Relaxed structures from a DFT study of a C dangling bond (backed by three Si) near the interface of SiO2 on the polar faces of 4H-SiC

They can include metastable forms and reference structures, such as a clean host or a free molecule. Learned potentials proposed many of the starting structures, and made any amorphous part.

A reaction's end (C91H10O64Si120), relaxed in r2SCAN:
285
Lattice="11.0972 0 0 -0.4268 11.089 0 -0.8096 0.6209 25.9901" pbc="T T T"
C 4.056 4.6 0.504
C 4.961 1.609 0.663
C 0.972 5.258 0.73
C 6.161 6.817 0.699
C 3.169 7.57 0.653
C 8.275 8.993 0.696
C 10.865 0.075 0.757
C 7.965 1.009 0.766
C 1.907 2.337 0.814
C 10.028 3.006 0.781
C 7.039 3.853 0.792
C 9.188 6.03 0.808
C 0.189 8.252 0.808
C 5.31 9.775 0.775
C 2.334 10.514 0.765
Si 3.635 2.862 1.249
Si 2.752 5.806 1.189
Si 5.738 5.09 1.297
Si 7.857 7.285 1.347
Si 4.881 8.043 1.332
Si 7.038 10.286 1.275
Si 1.474 0.621 1.387
Si 6.61 2.145 1.383
Si 0.62 3.532 1.392
Si 8.75 4.279 1.388
Si -0.221 6.547 1.434
Si 1.901 8.778 1.355
Si 9.988 9.466 1.373
Si 4.047 11.008 1.362
Si 9.649 1.325 1.5
C 2.753 5.806 3.138
C 3.635 2.869 3.179
C 5.732 5.08 3.2
C 7.88 7.288 3.232
C 4.884 8.04 3.218
C 1.91 8.771 3.241
C 7.038 10.281 3.195
C 4.044 11.005 3.243
C 1.476 0.628 3.27
C 9.612 1.356 3.336
C 6.602 2.124 3.26
C 0.623 3.578 3.273
C 8.744 4.325 3.263
C -0.218 6.54 3.289
C 10.004 9.49 3.258
Si 2.346 4.091 3.832
Si 4.453 6.31 3.828
Si 6.597 8.541 3.838
Si 6.178 0.399 3.869
Si 3.192 1.147 3.861
Si 0.22 1.863 3.926
Si 8.31 2.603 3.898
Si 5.317 3.36 3.859
Si 10.451 4.813 3.897
Si 7.444 5.564 3.854
Si 1.5 7.039 3.857
Si 9.586 7.774 3.888
Si 3.613 9.277 3.867
Si 0.623 9.994 3.887
Si 8.732 10.721 3.901
C 2.348 4.1 5.743
C 7.447 5.572 5.748
C 4.458 6.32 5.734
C 6.595 8.542 5.739
C 6.175 0.393 5.762
C 3.19 1.148 5.766
C 0.207 1.873 5.801
C 8.305 2.609 5.778
C 5.319 3.359 5.757
C 10.447 4.827 5.777
C 1.497 7.048 5.753
C 9.589 7.784 5.773
C 3.612 9.28 5.764
C 0.625 10.004 5.782
C 8.729 10.731 5.784
Si 1.487 0.645 6.409
Si 9.586 1.373 6.393
Si 6.592 2.116 6.386
Si 3.618 2.87 6.394
Si 0.644 3.606 6.388
Si 8.733 4.34 6.38
Si 5.735 5.09 6.369
Si 2.767 5.821 6.388
Si -0.213 6.556 6.378
Si 7.869 7.305 6.367
Si 4.889 8.045 6.376
Si 1.912 8.775 6.395
Si 10.014 9.508 6.405
Si 7.021 10.255 6.401
Si 4.042 11.003 6.396
C 7.866 7.318 8.245
C 1.483 0.655 8.3
C 9.582 1.377 8.266
C 6.586 2.112 8.269
C 3.617 2.871 8.294
C 0.648 3.614 8.267
C 8.734 4.344 8.258
C 5.731 5.099 8.253
C 2.763 5.827 8.288
C -0.209 6.568 8.255
C 4.891 8.05 8.272
C 1.911 8.782 8.287
C 10.015 9.52 8.29
C 7.019 10.265 8.294
C 4.038 11.006 8.294
Si 6.996 3.845 8.847
Si 9.166 6.102 8.838
Si 7.878 0.904 8.924
Si 4.887 1.639 8.947
Si 1.913 2.388 8.933
Si 10.042 3.094 8.859
Si 4.037 4.595 8.925
Si 1.055 5.334 8.919
Si 6.168 6.819 8.898
Si 3.192 7.554 8.924
Si 0.202 8.288 8.911
Si 8.3 9.032 8.913
Si 5.312 9.771 8.929
Si 2.335 10.509 8.924
Si -0.66 11.252 8.917
C 10.052 3.09 10.72
C 6.987 3.842 10.699
C 9.164 6.115 10.688
C 7.88 0.916 10.835
C 1.909 2.402 10.84
C 4.04 4.603 10.833
C 1.052 5.338 10.83
C 6.169 6.825 10.797
C 3.195 7.563 10.831
C 0.196 8.289 10.804
C 8.298 9.039 10.809
C 5.311 9.778 10.833
C 2.329 10.517 10.813
C -0.665 11.267 10.81
C 4.883 1.644 10.877
Si 8.734 4.349 11.115
Si 1.474 0.669 11.422
Si 5.773 5.087 11.401
Si -0.257 6.557 11.414
Si 7.884 7.295 11.406
Si 1.899 8.794 11.433
Si 10.016 9.537 11.411
Si 9.59 1.422 11.46
Si 6.608 2.159 11.462
Si 3.603 2.895 11.509
Si 0.605 3.616 11.465
Si 2.765 5.84 11.461
Si 4.903 8.057 11.473
Si 7.021 10.274 11.45
Si 4.023 10.993 11.488
C 8.739 4.34 12.839
C 1.478 0.676 13.28
C 5.815 5.082 13.282
C -0.287 6.536 13.32
C 7.9 7.272 13.307
C 1.879 8.797 13.311
C 10.017 9.559 13.282
C 7.02 10.282 13.338
C 9.587 1.456 13.436
C 6.62 2.177 13.397
C 0.566 3.626 13.419
C 2.783 5.861 13.363
C 4.919 8.059 13.417
C 4.019 10.981 13.41
C 3.584 2.92 13.474
Si 7.637 5.438 13.815
Si 8.357 2.88 13.895
Si 10.196 4.793 13.867
Si 4.551 6.303 13.926
Si 1.422 7.073 13.911
Si 9.594 7.82 13.876
Si 0.618 10.046 13.906
Si 8.729 10.786 13.934
Si 6.167 0.429 13.975
Si 3.164 1.147 13.977
Si 0.227 1.875 14.002
Si 5.348 3.415 13.975
Si 2.248 4.198 14.044
Si 6.661 8.532 13.981
Si 3.558 9.221 14.047
C 8.72 4.407 15.162
H 1.268 7.148 15.358
O 9.529 7.971 15.51
O 6.04 0.435 15.591
O 2.959 1.028 15.61
O 5.508 3.637 15.609
O 4.774 6.178 15.558
O 6.983 8.589 15.616
O 0.669 10.218 15.555
O 8.731 10.552 15.567
O 0.432 1.669 15.666
O 1.994 4.503 15.658
O 3.335 8.966 15.67
Si 8.48 9.047 16.145
Si 1.53 0.554 16.24
H 8.7 4.449 16.247
Si 5.176 4.932 16.523
Si 6.204 0.782 17.145
H 10.411 1.816 17.079
Si 2.398 5.167 17.085
O 2.447 6.782 17.108
Si 3.085 8.278 17.132
O 7.448 1.798 17.289
O 3.871 4.59 17.416
O 6.257 5.332 17.648
O 4.88 1.524 17.733
O 8.736 9.061 17.716
O 1.644 0.439 17.845
O 4.54 8.211 17.82
O 10.024 1.624 17.946
O 6.041 10.457 17.9
O 2.104 9.141 18.092
Si 8.593 2.216 18.348
O 1.481 4.612 18.296
O 8.658 3.846 18.427
O 8.911 6.574 18.612
Si 5.559 9.116 18.675
Si 8.381 8.074 18.939
Si 1.493 10.362 18.967
Si 4.565 2.269 19.142
O 6.774 8.135 19.079
Si 5.861 5.102 19.243
O 3.003 2.654 19.294
O 5.488 3.543 19.419
Si 8.657 5.161 19.372
Si 1.894 3.767 19.624
H 4.806 5.992 19.716
O 0.094 10.031 19.694
O 8.172 1.547 19.762
O 4.842 9.592 20.03
O 7.219 5.315 20.098
O 0.551 3.058 20.186
O 2.517 10.738 20.187
O 4.996 1.212 20.275
O 9.054 8.646 20.281
O 9.798 4.964 20.48
Si 4.068 10.831 20.698
O 2.44 4.774 20.81
Si -1.005 9.751 20.844
Si -0.542 3.73 21.18
Si 8.702 1.263 21.258
O 9.291 11.086 21.285
O 9.532 2.603 21.689
O 1.098 6.9 21.711
Si 1.675 5.434 22.079
O 7.4 0.987 22.193
O -0.302 9.092 22.15
O 0.333 4.509 22.327
O 4.53 10.781 22.253
Si 0.154 7.688 22.78
Si 5.687 11.595 23.072
O 9.956 6.774 23.186
O 2.543 5.565 23.441
H 1.835 2.745 23.551
H 0.499 3.488 23.568
O 5.387 1.718 23.83
O 0.964 2.738 23.952
O 8.865 4.413 24.098
O 1.069 7.836 24.112
O 3.895 3.631 24.201
O 2.883 1.306 24.344
O 9.63 1.916 24.272
O 5.089 5.894 24.323
O 3.894 8.043 24.279
O 6.634 8.224 24.275
O 2.35 9.969 24.33
O 8.736 10.286 24.34
O 6.198 10.666 24.281
O 0.024 11.178 24.355
Si 9.593 5.851 24.466
Si 3.637 5.149 24.589
Si 4.17 2.166 24.774
Si 5.311 7.436 24.824
Si 2.408 8.443 24.796
Si 7.311 9.638 24.829
Si 1.533 11.211 24.912
Si 9.643 11.565 24.876
Si 8.784 3.07 25.048
O -0.097 5.625 25.287
O 8.539 6.728 25.344
O 7.411 2.142 25.372
H 1.032 2.954 25.7
H 6.254 4.45 25.688
H -0.636 8.829 25.703
H 4.464 10.402 25.671

A reaction's end (C91H10O64Si120), relaxed in r2SCAN:
285
Lattice="11.0972 0 0 -0.4268 11.089 0 -0.8096 0.6209 25.9901" pbc="T T T"
C 4.061 4.644 0.467
C 4.93 1.624 0.614
C 3.155 7.611 0.634
C 6.152 6.858 0.704
C 8.258 9.019 0.71
C 10.842 0.09 0.767
C 7.941 1.036 0.754
C 1.832 2.327 0.799
C 10 3.028 0.77
C 7.018 3.88 0.785
C 0.953 5.292 0.75
C 9.167 6.051 0.809
C 0.168 8.276 0.805
C 5.29 9.805 0.775
C 2.3 10.557 0.75
Si 3.619 2.885 1.185
Si 2.746 5.843 1.171
Si 5.726 5.125 1.287
Si 4.865 8.076 1.331
Si 1.882 8.809 1.339
Si 7.017 10.313 1.273
Si 4.019 11.035 1.346
Si 6.58 2.167 1.356
Si 0.568 3.57 1.411
Si 8.724 4.299 1.386
Si -0.243 6.577 1.441
Si 7.842 7.313 1.357
Si 9.965 9.486 1.381
Si 1.437 0.606 1.451
Si 9.625 1.346 1.493
C 3.592 2.884 3.135
C 2.737 5.829 3.126
C 6.573 2.142 3.24
C 5.711 5.101 3.191
C 7.862 7.306 3.238
C 4.864 8.062 3.216
C 1.89 8.792 3.232
C 7.018 10.301 3.195
C 4.021 11.027 3.232
C 1.45 0.635 3.306
C 9.589 1.374 3.332
C 0.599 3.596 3.279
C 8.722 4.342 3.262
C -0.24 6.56 3.293
C 9.985 9.505 3.266
Si 5.287 3.377 3.834
Si 2.326 4.113 3.819
Si 4.435 6.331 3.823
Si 6.578 8.56 3.838
Si 6.155 0.418 3.861
Si 3.172 1.164 3.857
Si 0.192 1.878 3.935
Si 8.283 2.62 3.89
Si 10.426 4.834 3.901
Si 7.423 5.58 3.853
Si 1.483 7.059 3.851
Si 9.565 7.792 3.896
Si 3.592 9.297 3.862
Si 0.601 9.999 3.903
Si 8.712 10.738 3.902
C 5.297 3.372 5.739
C 2.332 4.114 5.733
C 7.43 5.585 5.747
C 4.442 6.335 5.729
C 1.482 7.062 5.749
C 6.579 8.556 5.739
C 6.158 0.407 5.755
C 3.175 1.164 5.762
C 0.188 1.887 5.805
C 8.285 2.621 5.772
C 10.43 4.84 5.777
C 9.572 7.796 5.777
C 3.596 9.295 5.76
C 0.609 10.012 5.792
C 8.713 10.745 5.784
Si 1.472 0.657 6.41
Si 9.566 1.385 6.394
Si 6.573 2.129 6.378
Si 3.601 2.883 6.39
Si 0.629 3.619 6.387
Si 8.715 4.351 6.378
Si 5.717 5.101 6.362
Si 2.752 5.834 6.384
Si -0.227 6.569 6.379
Si 7.853 7.317 6.368
Si 4.874 8.058 6.374
Si 1.898 8.785 6.398
Si 9.997 9.52 6.41
Si 7.004 10.268 6.4
Si 4.027 11.017 6.394
C 5.719 5.105 8.247
C 7.854 7.326 8.245
C 1.472 0.664 8.299
C 9.569 1.386 8.266
C 6.573 2.122 8.263
C 3.606 2.88 8.29
C 0.637 3.623 8.265
C 8.723 4.352 8.255
C 2.752 5.836 8.284
C -0.219 6.577 8.255
C 4.879 8.058 8.27
C 1.901 8.79 8.287
C 10.003 9.529 8.293
C 7.007 10.274 8.293
C 4.027 11.015 8.291
Si 6.986 3.853 8.845
Si 9.155 6.109 8.836
Si 7.866 0.913 8.923
Si 4.876 1.646 8.944
Si 1.903 2.396 8.932
Si 10.032 3.102 8.859
Si 4.027 4.603 8.923
Si 1.046 5.342 8.919
Si 6.157 6.826 8.896
Si 3.183 7.56 8.924
Si 0.192 8.296 8.912
Si 8.289 9.04 8.914
Si 5.302 9.779 8.929
Si 2.326 10.517 8.925
Si -0.671 11.261 8.918
C 10.047 3.093 10.72
C 6.981 3.846 10.697
C 9.158 6.117 10.686
C 7.874 0.92 10.835
C 1.904 2.406 10.838
C 4.035 4.606 10.83
C 1.048 5.341 10.829
C 6.162 6.827 10.794
C 3.19 7.566 10.829
C 0.191 8.293 10.803
C 8.292 9.042 10.809
C 5.306 9.781 10.834
C 2.325 10.521 10.814
C -0.671 11.272 10.81
C 4.878 1.647 10.874
Si 8.729 4.352 11.116
Si 1.47 0.672 11.423
Si 5.768 5.09 11.4
Si -0.261 6.559 11.411
Si 7.878 7.297 11.403
Si 1.895 8.797 11.433
Si 10.011 9.54 11.411
Si 9.584 1.424 11.464
Si 6.603 2.162 11.461
Si 3.6 2.898 11.507
Si 0.601 3.619 11.466
Si 2.763 5.843 11.462
Si 4.899 8.058 11.475
Si 7.018 10.277 11.452
Si 4.02 10.996 11.49
C 8.738 4.338 12.84
C 1.478 0.676 13.28
C 5.815 5.08 13.281
C -0.286 6.533 13.315
C 7.9 7.27 13.302
C 1.879 8.796 13.309
C 10.017 9.558 13.282
C 7.022 10.279 13.341
C 9.586 1.453 13.444
C 6.62 2.177 13.395
C 0.566 3.625 13.42
C 2.786 5.86 13.365
C 4.92 8.056 13.418
C 4.023 10.981 13.414
C 3.585 2.918 13.468
Si 7.636 5.437 13.815
Si 8.356 2.879 13.898
Si 10.196 4.792 13.868
Si 4.556 6.3 13.934
Si 1.422 7.071 13.91
Si 9.596 7.815 13.868
Si 0.619 10.045 13.905
Si 8.73 10.779 13.943
Si 6.173 0.428 13.978
Si 3.165 1.147 13.976
Si 0.229 1.873 14.008
Si 5.348 3.413 13.976
Si 2.254 4.194 14.039
Si 6.663 8.528 13.982
Si 3.559 9.218 14.047
C 8.719 4.406 15.165
H 1.264 7.142 15.357
O 9.538 7.952 15.5
O 6.08 0.438 15.595
O 2.966 1.028 15.609
O 5.51 3.628 15.609
O 4.8 6.171 15.564
O 6.991 8.572 15.616
O 0.676 10.214 15.553
O 8.736 10.53 15.577
O 0.439 1.663 15.67
O 2.02 4.487 15.652
O 3.336 8.955 15.667
Si 8.49 9.02 16.149
Si 1.541 0.547 16.241
H 8.699 4.448 16.251
Si 5.199 4.923 16.534
H 10.426 1.763 17.094
Si 2.414 5.147 17.082
O 2.454 6.763 17.102
Si 3.097 8.258 17.128
Si 6.253 0.757 17.155
O 7.478 1.797 17.325
O 3.892 4.592 17.427
O 4.915 1.465 17.749
O 6.3 5.29 17.654
O 8.767 8.988 17.716
O 4.561 8.191 17.797
O 1.238 11.508 17.843
O 6.108 10.416 17.881
O 10.045 1.544 17.956
O 2.114 9.115 18.09
O 1.483 4.563 18.266
Si 8.64 2.178 18.386
O 8.769 3.803 18.501
Si 5.598 9.078 18.649
O 8.982 6.516 18.701
Si 8.41 8.016 18.952
Si 1.504 10.337 18.963
Si 4.589 2.229 19.144
O 6.797 8.074 19.057
O 3.025 2.612 19.254
Si 5.924 5.053 19.256
O 5.52 3.499 19.414
Si 8.749 5.102 19.472
Si 1.911 3.719 19.591
H 4.883 5.954 19.737
O 0.096 10.019 19.68
O 8.201 1.502 19.79
O 4.873 9.568 19.994
O 7.276 5.237 20.132
O 0.58 3.009 20.176
O 2.534 10.69 20.186
O 4.997 1.182 20.297
O 9.054 8.627 20.289
O 9.866 4.907 20.619
O 2.477 4.743 20.744
Si 4.088 10.786 20.687
Si -0.988 9.719 20.84
Si 8.724 1.219 21.289
Si -0.443 3.647 21.269
O 9.299 11.033 21.32
O 9.594 2.53 21.717
O 1.042 6.765 21.69
Si 1.746 5.35 22.057
O -0.25 9.043 22.115
O 7.399 0.969 22.205
O 4.565 10.697 22.236
O 0.532 4.283 22.435
Si 0.182 7.638 22.753
Si 5.675 11.565 23.063
O 9.963 6.77 23.191
O 2.762 5.675 23.28
O 5.291 1.653 23.786
O 1.141 7.854 24.049
O 8.857 4.425 24.088
O 9.553 1.901 24.222
O 4.027 3.705 24.186
O 2.713 1.493 24.282
O 5.172 5.975 24.319
O 3.923 8.134 24.289
O 6.66 8.272 24.272
O 6.197 10.702 24.316
O -0.011 11.197 24.284
O 2.352 10.075 24.351
O 8.741 10.295 24.356
H 1.796 4.134 24.502
Si 3.726 5.223 24.528
Si 9.552 5.871 24.464
Si 4.105 2.201 24.71
H 0.93 3.089 24.762
H 1.277 4.601 24.751
Si 5.334 7.51 24.829
Si 2.425 8.528 24.774
Si 7.316 9.674 24.845
Si 1.478 11.317 24.886
Si 9.633 11.593 24.873
Si 8.765 3.077 25.029
O -0.14 5.707 25.305
O 8.488 6.732 25.342
O 7.369 2.177 25.359
O 0.602 2.517 25.468
H 6.242 4.481 25.681
H -0.668 8.853 25.7
H 4.453 10.433 25.672

A reaction's end (C91H10O64Si120), relaxed in r2SCAN:
285
Lattice="11.0972 0 0 -0.4268 11.089 0 -0.8096 0.6209 25.9901" pbc="T T T"
C 4.056 4.6 0.503
C 4.961 1.609 0.663
C 0.972 5.258 0.73
C 6.161 6.817 0.699
C 3.169 7.57 0.653
C 8.275 8.993 0.696
C 10.865 0.075 0.757
C 7.965 1.009 0.767
C 1.908 2.337 0.814
C 10.028 3.006 0.781
C 7.039 3.853 0.792
C 9.188 6.03 0.808
C 0.189 8.252 0.808
C 5.31 9.775 0.776
C 2.334 10.514 0.765
Si 3.635 2.862 1.249
Si 2.752 5.806 1.189
Si 5.738 5.09 1.297
Si 7.857 7.285 1.347
Si 4.881 8.043 1.332
Si 7.038 10.286 1.275
Si 1.474 0.621 1.387
Si 6.61 2.145 1.383
Si 0.62 3.532 1.392
Si 8.75 4.279 1.389
Si -0.221 6.547 1.434
Si 1.901 8.778 1.355
Si 9.988 9.466 1.373
Si 4.047 11.008 1.362
Si 9.649 1.325 1.5
C 2.753 5.806 3.138
C 3.635 2.869 3.179
C 5.731 5.08 3.2
C 7.88 7.288 3.232
C 4.884 8.04 3.218
C 1.91 8.771 3.241
C 7.038 10.281 3.195
C 4.044 11.005 3.243
C 1.476 0.628 3.27
C 9.612 1.356 3.336
C 6.602 2.124 3.26
C 0.623 3.578 3.273
C 8.744 4.325 3.264
C -0.218 6.539 3.289
C 10.004 9.49 3.259
Si 2.346 4.091 3.832
Si 4.453 6.31 3.828
Si 6.597 8.541 3.838
Si 6.177 0.399 3.87
Si 3.192 1.147 3.861
Si 0.22 1.863 3.926
Si 8.31 2.603 3.898
Si 5.317 3.359 3.859
Si 10.451 4.813 3.897
Si 7.444 5.564 3.854
Si 1.5 7.039 3.857
Si 9.586 7.774 3.888
Si 3.613 9.277 3.867
Si 0.623 9.994 3.887
Si 8.732 10.72 3.901
C 2.348 4.1 5.743
C 7.447 5.572 5.748
C 4.458 6.32 5.734
C 6.595 8.541 5.739
C 6.175 0.393 5.762
C 3.19 1.148 5.766
C 0.207 1.873 5.801
C 8.305 2.609 5.779
C 5.319 3.359 5.757
C 10.447 4.827 5.777
C 1.497 7.048 5.753
C 9.589 7.783 5.773
C 3.612 9.28 5.764
C 0.625 10.004 5.782
C 8.729 10.731 5.784
Si 1.487 0.645 6.409
Si 9.586 1.372 6.393
Si 6.592 2.116 6.386
Si 3.618 2.869 6.394
Si 0.644 3.606 6.388
Si 8.733 4.34 6.38
Si 5.735 5.09 6.369
Si 2.767 5.821 6.388
Si -0.213 6.556 6.378
Si 7.869 7.305 6.367
Si 4.889 8.044 6.376
Si 1.912 8.775 6.395
Si 10.015 9.508 6.405
Si 7.021 10.255 6.401
Si 4.042 11.003 6.396
C 7.866 7.318 8.245
C 1.484 0.655 8.3
C 9.582 1.376 8.266
C 6.586 2.112 8.269
C 3.617 2.87 8.294
C 0.648 3.614 8.267
C 8.735 4.344 8.258
C 5.731 5.098 8.253
C 2.763 5.827 8.288
C -0.209 6.568 8.255
C 4.891 8.05 8.272
C 1.911 8.782 8.287
C 10.015 9.52 8.29
C 7.019 10.265 8.294
C 4.039 11.006 8.294
Si 6.996 3.845 8.847
Si 9.166 6.102 8.838
Si 7.878 0.904 8.924
Si 4.887 1.638 8.947
Si 1.913 2.387 8.933
Si 10.042 3.094 8.859
Si 4.038 4.595 8.925
Si 1.055 5.334 8.919
Si 6.168 6.819 8.898
Si 3.192 7.553 8.924
Si 0.202 8.288 8.911
Si 8.3 9.032 8.913
Si 5.313 9.771 8.928
Si 2.335 10.509 8.924
Si -0.66 11.252 8.917
C 10.053 3.09 10.72
C 6.987 3.842 10.699
C 9.164 6.115 10.688
C 7.881 0.916 10.835
C 1.91 2.402 10.84
C 4.04 4.603 10.833
C 1.052 5.338 10.83
C 6.169 6.825 10.797
C 3.195 7.563 10.83
C 0.196 8.289 10.804
C 8.298 9.039 10.809
C 5.312 9.778 10.833
C 2.329 10.517 10.813
C -0.665 11.267 10.81
C 4.883 1.644 10.876
Si 8.734 4.349 11.114
Si 1.475 0.669 11.422
Si 5.773 5.087 11.401
Si -0.257 6.557 11.414
Si 7.884 7.295 11.406
Si 1.899 8.794 11.433
Si 10.016 9.537 11.411
Si 9.59 1.421 11.46
Si 6.608 2.158 11.462
Si 3.604 2.895 11.509
Si 0.605 3.616 11.465
Si 2.765 5.839 11.461
Si 4.903 8.057 11.473
Si 7.022 10.274 11.45
Si 4.024 10.993 11.488
C 8.739 4.339 12.839
C 1.478 0.676 13.28
C 5.816 5.082 13.282
C -0.287 6.536 13.32
C 7.901 7.272 13.307
C 1.879 8.797 13.311
C 10.017 9.559 13.282
C 7.02 10.282 13.338
C 9.587 1.456 13.436
C 6.62 2.177 13.397
C 0.566 3.626 13.419
C 2.783 5.86 13.363
C 4.919 8.058 13.417
C 4.019 10.981 13.409
C 3.584 2.92 13.474
Si 7.637 5.438 13.815
Si 8.357 2.88 13.895
Si 10.196 4.793 13.867
Si 4.551 6.303 13.926
Si 1.423 7.073 13.911
Si 9.594 7.819 13.877
Si 0.618 10.046 13.906
Si 8.729 10.786 13.933
Si 6.167 0.429 13.974
Si 3.164 1.147 13.976
Si 0.227 1.875 14.002
Si 5.348 3.415 13.975
Si 2.249 4.198 14.044
Si 6.661 8.531 13.981
Si 3.558 9.221 14.046
C 8.721 4.407 15.162
H 1.268 7.147 15.358
O 9.53 7.971 15.51
O 6.04 0.434 15.591
O 2.959 1.028 15.61
O 5.509 3.637 15.609
O 4.774 6.178 15.558
O 6.983 8.589 15.616
O 0.669 10.218 15.555
O 8.732 10.552 15.567
O 0.432 1.669 15.666
O 1.994 4.503 15.657
O 3.336 8.967 15.67
Si 8.48 9.047 16.145
Si 1.53 0.554 16.24
H 8.7 4.448 16.247
Si 5.176 4.932 16.522
Si 6.204 0.782 17.145
H 10.41 1.816 17.078
Si 2.398 5.167 17.084
O 2.449 6.782 17.107
Si 3.085 8.278 17.132
O 7.449 1.798 17.288
O 3.871 4.589 17.415
O 6.257 5.333 17.648
O 4.881 1.524 17.733
O 8.736 9.061 17.716
O 1.644 0.439 17.844
O 4.541 8.213 17.82
O 10.024 1.627 17.946
O 6.043 10.457 17.901
O 2.104 9.141 18.092
Si 8.593 2.217 18.348
O 1.482 4.614 18.296
O 8.656 3.847 18.428
O 8.911 6.574 18.612
Si 5.56 9.117 18.675
Si 8.382 8.073 18.939
Si 1.493 10.361 18.967
Si 4.566 2.269 19.141
O 6.774 8.136 19.079
Si 5.86 5.103 19.243
O 3.003 2.655 19.294
O 5.488 3.544 19.419
Si 8.656 5.162 19.372
Si 1.895 3.768 19.624
H 4.805 5.992 19.717
O 0.095 10.03 19.694
O 8.172 1.547 19.762
O 4.843 9.593 20.03
O 7.218 5.317 20.098
O 0.552 3.06 20.185
O 2.518 10.737 20.187
O 4.996 1.212 20.274
O 9.055 8.645 20.281
O 9.796 4.963 20.482
Si 4.069 10.831 20.698
O 2.441 4.774 20.81
Si -1.005 9.75 20.843
Si -0.542 3.73 21.18
Si 8.703 1.262 21.258
O 9.29 11.085 21.284
O 9.533 2.602 21.689
O 1.099 6.901 21.711
Si 1.676 5.434 22.079
O 7.4 0.987 22.193
O -0.301 9.092 22.15
O 0.334 4.51 22.326
O 4.53 10.782 22.252
Si 0.154 7.688 22.78
Si 5.686 11.595 23.072
O 9.957 6.774 23.186
O 2.543 5.565 23.441
H 1.832 2.744 23.547
H 0.496 3.487 23.57
O 5.386 1.718 23.829
O 0.962 2.737 23.951
O 8.866 4.413 24.099
O 1.069 7.837 24.112
O 3.894 3.631 24.201
O 2.882 1.307 24.345
O 9.629 1.916 24.272
O 5.09 5.894 24.323
O 3.894 8.043 24.279
O 6.634 8.224 24.275
O 2.351 9.969 24.33
O 8.736 10.286 24.34
O 6.198 10.666 24.281
O 0.024 11.177 24.355
Si 9.594 5.851 24.466
Si 3.637 5.149 24.589
Si 4.169 2.167 24.774
Si 5.311 7.436 24.824
Si 2.409 8.443 24.796
Si 7.311 9.638 24.829
Si 1.533 11.211 24.912
Si 9.643 11.565 24.876
Si 8.784 3.07 25.048
O -0.097 5.625 25.287
O 8.539 6.728 25.344
O 7.41 2.143 25.372
H 1.032 2.954 25.7
H 6.255 4.449 25.688
H -0.637 8.829 25.704
H 4.464 10.403 25.672
